Relaxed crystal structures

Nb12MoSn3 (Pmmm), relaxed in r2SCAN:
{"group": "Pmmm", "cell": {"a": 5.273, "b": 5.287, "c": 10.543}, "sites": [["Nb", "2i", 0.2588, 0, 0], ["Nb", "2j", 0.249, 0, 0.5], ["Nb", "2r", 0, 0.5, 0.1175], ["Nb", "2r", 0, 0.5, 0.3715], ["Nb", "4v", 0.5, 0.2575, 0.2434], ["Mo", "1f", 0.5, 0.5, 0], ["Sn", "1h", 0.5, 0.5, 0.5], ["Sn", "2q", 0, 0, 0.25]]}

Nb12Mn3Ru (Pm-3m), relaxed in r2SCAN:
{"group": "Pm-3m", "cell": {"a": 6.435}, "sites": [["Ru", "1a", 0, 0, 0], ["Mn", "3c", 0, 0.5, 0.5], ["Nb", "1b", 0.5, 0.5, 0.5], ["Nb", "3d", 0.5, 0, 0], ["Nb", "8g", 0.2485, 0.2485, 0.2485]]}

Nb12MnIr3 (Fm-3), relaxed in r2SCAN:
{"group": "Fm-3", "cell": {"a": 10.293}, "sites": [["Mn", "4a", 0, 0, 0], ["Ir", "4b", 0.5, 0.5, 0.5], ["Ir", "8c", 0.25, 0.25, 0.25], ["Nb", "48h", 0, 0.2496, 0.125]]}

Nb12Mn3Sn (Fm-3), relaxed in r2SCAN:
{"group": "Fm-3", "cell": {"a": 10.398}, "sites": [["Sn", "4a", 0, 0, 0], ["Mn", "4b", 0.5, 0.5, 0.5], ["Mn", "8c", 0.25, 0.25, 0.25], ["Nb", "48h", 0, 0.2541, 0.1266]]}

Nb12CrMn3 (Fm-3), relaxed in r2SCAN:
{"group": "Fm-3", "cell": {"a": 10.332}, "sites": [["Cr", "4a", 0, 0, 0], ["Mn", "4b", 0.5, 0.5, 0.5], ["Mn", "8c", 0.25, 0.25, 0.25], ["Nb", "48h", 0, 0.2491, 0.1248]]}

Nb12Mn3Fe (Fm-3), relaxed in r2SCAN:
{"group": "Fm-3", "cell": {"a": 10.314}, "sites": [["Fe", "4a", 0, 0, 0], ["Mn", "4b", 0.5, 0.5, 0.5], ["Mn", "8c", 0.25, 0.25, 0.25], ["Nb", "48h", 0, 0.2487, 0.1248]]}

Nb12WMn3 (Fm-3), relaxed in r2SCAN:
{"group": "Fm-3", "cell": {"a": 10.37}, "sites": [["W", "4a", 0, 0, 0], ["Mn", "4b", 0.5, 0.5, 0.5], ["Mn", "8c", 0.25, 0.25, 0.25], ["Nb", "48h", 0, 0.2492, 0.1247]]}

Nb12Mn3Fe (Fm-3), relaxed in PBEsol:
{"group": "Fm-3", "cell": {"a": 10.063}, "sites": [["Fe", "4a", 0, 0, 0], ["Mn", "4b", 0.5, 0.5, 0.5], ["Mn", "8c", 0.25, 0.25, 0.25], ["Nb", "48h", 0, 0.2499, 0.1247]]}
